Relaxed structures from a DFT study of these cases:
- Ru (P63/mmc)
- pseudomorphic Ru on Hf(0001)

They can include metastable forms and reference structures, such as a clean host or a free molecule. Learned potentials proposed many of the starting structures, and made any amorphous part.

Whole layers (Hf8Ru, net moment 0.9 μB), relaxed in r2SCAN+rVV10 with the first 2 atoms held:
9
Lattice="3.1861 0 0 1.5931 2.7592 0 0 0 39.6" pbc="T T F"
Hf 0 0 2
Hf 3.186 1.839 4.513
Hf 0 0 7.077
Hf 3.186 1.839 9.574
Hf 0 0 12.091
Hf 3.185 1.839 14.626
Hf 4.774 2.756 17.078
Hf 3.181 1.837 19.788
Ru 4.774 2.756 21.523

Whole layers (Hf8Ru, net moment 0.9 μB), relaxed in r2SCAN+rVV10 with the first 2 atoms held:
9
Lattice="3.1861 0 0 1.5931 2.7592 0 0 0 39.6" pbc="T T F"
Hf 0 0 2
Hf 3.186 1.839 4.513
Hf 0 0 7.076
Hf 3.186 1.839 9.572
Hf 0 0 12.092
Hf 3.186 1.839 14.618
Hf 0 0 17.085
Hf 3.186 1.839 19.785
Ru 1.593 0.92 21.533

Whole layers (Hf8Ru), relaxed in PBEsol with the first 2 atoms held:
9
Lattice="3.1596 0 0 1.5798 2.7363 0 0 0 39.2705" pbc="T T F"
Hf 0 0 1.983
Hf 3.16 1.824 4.475
Hf 0 0 7.017
Hf 3.16 1.824 9.503
Hf 0 0 12.008
Hf 3.16 1.824 14.514
Hf 0 0 16.975
Hf 3.16 1.824 19.644
Ru 1.58 0.912 21.395

Whole layers (Hf8Ru), relaxed in rev-vdW-DF2 with the first 2 atoms held:
9
Lattice="3.1784 0 0 1.5892 2.7526 0 0 0 39.5042" pbc="T T F"
Hf 0 0 1.995
Hf 3.178 1.835 4.502
Hf 0 0 7.058
Hf 3.178 1.835 9.558
Hf 0 0 12.079
Hf 3.178 1.835 14.6
Hf 0 0 17.076
Hf 3.178 1.835 19.757
Ru 1.589 0.917 21.52

Whole layers (Hf8Ru, net moment 0.5 μB), relaxed in RPBE with the first 2 atoms held:
9
Lattice="3.2338 0 0 1.6169 2.8005 0 0 0 40.1928" pbc="T T F"
Hf 0 0 2.03
Hf 3.234 1.867 4.58
Hf 1.617 2.8 7.183
Hf 3.234 1.866 9.723
Hf 1.617 2.799 12.285
Hf 3.234 1.868 14.855
Hf 3.234 0.003 17.359
Hf 3.234 1.872 20.112
Ru 1.617 0.939 21.881

Whole layers (Hf8Ru2, net moment 3.6 μB), relaxed in r2SCAN+rVV10 with the first 2 atoms held:
10
Lattice="3.1861 0 0 1.5931 2.7592 0 0 0 39.6" pbc="T T F"
Hf 0 0 2
Hf 3.186 1.839 4.513
Hf 0.001 0 7.076
Hf 3.187 1.84 9.572
Hf 0.002 0.001 12.095
Hf 3.189 1.841 14.597
Hf 0.003 0.002 17.12
Hf 3.19 1.842 19.666
Ru 1.597 0.922 21.712
Ru 3.191 1.842 23.374

Whole layers (Hf8Ru2, net moment 3.5 μB), relaxed in r2SCAN+rVV10 with the first 2 atoms held:
10
Lattice="3.1861 0 0 1.5931 2.7592 0 0 0 39.6" pbc="T T F"
Hf 0 0 2
Hf 3.186 1.839 4.513
Hf 0 0 7.076
Hf 3.186 1.839 9.569
Hf 0 0 12.095
Hf 3.186 1.839 14.589
Hf 0 0 17.129
Hf 3.186 1.839 19.641
Ru 1.593 0.92 21.755
Ru 0 0 23.468

Whole layers (Hf8Ru2), relaxed in PBEsol with the first 2 atoms held:
10
Lattice="3.1596 0 0 1.5798 2.7363 0 0 0 39.2705" pbc="T T F"
Hf 0 0 1.983
Hf 3.16 1.824 4.475
Hf 0 0 7.013
Hf 3.159 1.824 9.504
Hf 0 0 12.006
Hf 3.159 1.824 14.497
Hf 3.159 0 17.004
Hf 3.159 1.824 19.518
Ru 1.579 0.912 21.51
Ru 3.159 1.824 23.28

Whole layers (Hf8Ru2), relaxed in rev-vdW-DF2 with the first 2 atoms held:
10
Lattice="3.1784 0 0 1.5892 2.7526 0 0 0 39.5042" pbc="T T F"
Hf 0 0 1.995
Hf 3.178 1.835 4.502
Hf 0 0 7.055
Hf 3.178 1.835 9.56
Hf 0 0 12.078
Hf 3.178 1.835 14.584
Hf 0 0 17.107
Hf 3.179 1.835 19.636
Ru 1.589 0.917 21.637
Ru 3.178 1.835 23.427

Whole layers (Hf8Ru2, net moment 2.9 μB), relaxed in RPBE with the first 2 atoms held:
10
Lattice="3.2338 0 0 1.6169 2.8005 0 0 0 40.1928" pbc="T T F"
Hf 0 0 2.03
Hf 3.234 1.867 4.58
Hf 0 0 7.183
Hf 3.233 1.867 9.723
Hf 4.85 2.8 12.289
Hf 3.233 1.867 14.837
Hf 4.85 2.8 17.399
Hf 3.232 1.866 19.993
Ru 1.615 0.933 22.044
Ru 3.232 1.866 23.748

Whole layers (Hf8Ru3, net moment 4.4 μB), relaxed in r2SCAN+rVV10 with the first 2 atoms held:
11
Lattice="3.1861 0 0 1.5931 2.7592 0 0 0 39.6" pbc="T T F"
Hf 0 0 2
Hf 3.186 1.839 4.513
Hf 4.778 2.759 7.075
Hf 3.185 1.839 9.572
Hf 4.777 2.758 12.093
Hf 3.184 1.838 14.606
Hf 4.777 2.757 17.107
Hf 3.182 1.837 19.701
Ru 1.587 0.916 21.566
Ru 3.179 1.835 23.52
Ru 4.772 2.754 25.183

Whole layers (Hf8Ru3, net moment 4.3 μB), relaxed in r2SCAN+rVV10 with the first 2 atoms held:
11
Lattice="3.1861 0 0 1.5931 2.7592 0 0 0 39.6" pbc="T T F"
Hf 0 0 2
Hf 3.186 1.839 4.513
Hf 0 0 7.075
Hf 3.187 1.84 9.573
Hf 0.001 0.001 12.092
Hf 3.187 1.841 14.607
Hf 0.001 0.002 17.105
Hf 3.187 1.842 19.704
Ru 1.593 0.924 21.586
Ru 3.186 1.844 23.512
Ru 1.593 0.924 25.143

Whole layers (Hf8Ru3), relaxed in PBEsol with the first 2 atoms held:
11
Lattice="3.1596 0 0 1.5798 2.7363 0 0 0 39.2705" pbc="T T F"
Hf 0 0 1.983
Hf 3.16 1.824 4.475
Hf 0 0 7.014
Hf 3.16 1.824 9.503
Hf 0 0 12.004
Hf 3.16 1.825 14.501
Hf 3.16 0.001 16.993
Hf 3.159 1.826 19.543
Ru 1.579 0.914 21.466
Ru 3.159 1.826 23.359
Ru 1.579 0.914 25.056

Whole layers (Hf8Ru3), relaxed in rev-vdW-DF2 with the first 2 atoms held:
11
Lattice="3.1784 0 0 1.5892 2.7526 0 0 0 39.5042" pbc="T T F"
Hf 0 0 1.995
Hf 3.178 1.835 4.502
Hf 0 0 7.056
Hf 3.178 1.835 9.561
Hf 4.767 2.752 12.076
Hf 3.177 1.834 14.589
Hf 1.589 2.751 17.096
Hf 3.178 1.832 19.662
Ru 1.589 0.915 21.596
Ru 3.178 1.833 23.508
Ru 1.589 0.915 25.221

Whole layers (Hf8Ru3, net moment 3.1 μB), relaxed in RPBE with the first 2 atoms held:
11
Lattice="3.2338 0 0 1.6169 2.8005 0 0 0 40.1928" pbc="T T F"
Hf 0 0 2.03
Hf 3.234 1.867 4.58
Hf 0 0 7.181
Hf 3.233 1.867 9.723
Hf 0 0 12.285
Hf 3.233 1.867 14.843
Hf 1.617 2.8 17.384
Hf 3.234 1.866 20.022
Ru 1.617 0.933 21.941
Ru 3.233 1.867 23.887
Ru 1.617 0.933 25.522

Whole layers (Hf8Ru, net moment 1.6 μB), relaxed in r2SCAN+rVV10 with the first 2 atoms held:
9
Lattice="3.1861 0 0 1.5931 2.7592 0 0 0 39.6" pbc="T T F"
Hf 0 0 2
Hf 3.186 1.839 4.513
Hf 4.779 2.759 7.075
Hf 3.184 1.838 9.569
Hf 4.777 2.758 12.088
Hf 3.186 1.839 14.592
Hf 0.002 0.001 17.135
Ru 3.188 1.84 19.141
Hf 0.001 0.001 21.002

Whole layers (Hf8Ru, net moment 2.2 μB), relaxed in r2SCAN+rVV10 with the first 2 atoms held:
9
Lattice="3.1861 0 0 1.5931 2.7592 0 0 0 39.6" pbc="T T F"
Hf 0 0 2
Hf 3.186 1.839 4.513
Hf 0 0 7.074
Hf 3.186 1.839 9.571
Hf 0 0 12.085
Hf 3.186 1.839 14.598
Hf 0 0 17.134
Ru 3.186 1.839 19.137
Hf 1.593 0.92 21.026

Whole layers (Hf8Ru, net moment 0.3 μB), relaxed in PBEsol with the first 2 atoms held:
9
Lattice="3.1596 0 0 1.5798 2.7363 0 0 0 39.2705" pbc="T T F"
Hf 0 0 1.983
Hf 3.16 1.824 4.475
Hf 0 0 7.012
Hf 3.159 1.824 9.502
Hf 4.739 2.736 11.999
Hf 3.158 1.823 14.494
Hf 4.738 2.735 17.015
Ru 3.158 1.823 19.049
Hf 4.738 2.735 20.904

Whole layers (Hf8Ru, net moment 0.2 μB), relaxed in rev-vdW-DF2 with the first 2 atoms held:
9
Lattice="3.1784 0 0 1.5892 2.7526 0 0 0 39.5042" pbc="T T F"
Hf 0 0 1.995
Hf 3.178 1.835 4.502
Hf 0 0 7.056
Hf 3.178 1.835 9.56
Hf 0 0 12.072
Hf 3.178 1.835 14.584
Hf 4.767 2.752 17.115
Ru 3.177 1.834 19.162
Hf 4.767 2.752 21.03

Whole layers (Hf8Ru, net moment 1 μB), relaxed in RPBE with the first 2 atoms held:
9
Lattice="3.2338 0 0 1.6169 2.8005 0 0 0 40.1928" pbc="T T F"
Hf 0 0 2.03
Hf 3.234 1.867 4.58
Hf 0 0 7.182
Hf 3.234 1.867 9.722
Hf 0 0 12.284
Hf 3.233 1.867 14.834
Hf 4.85 2.8 17.416
Ru 3.232 1.866 19.467
Hf 4.849 2.799 21.344
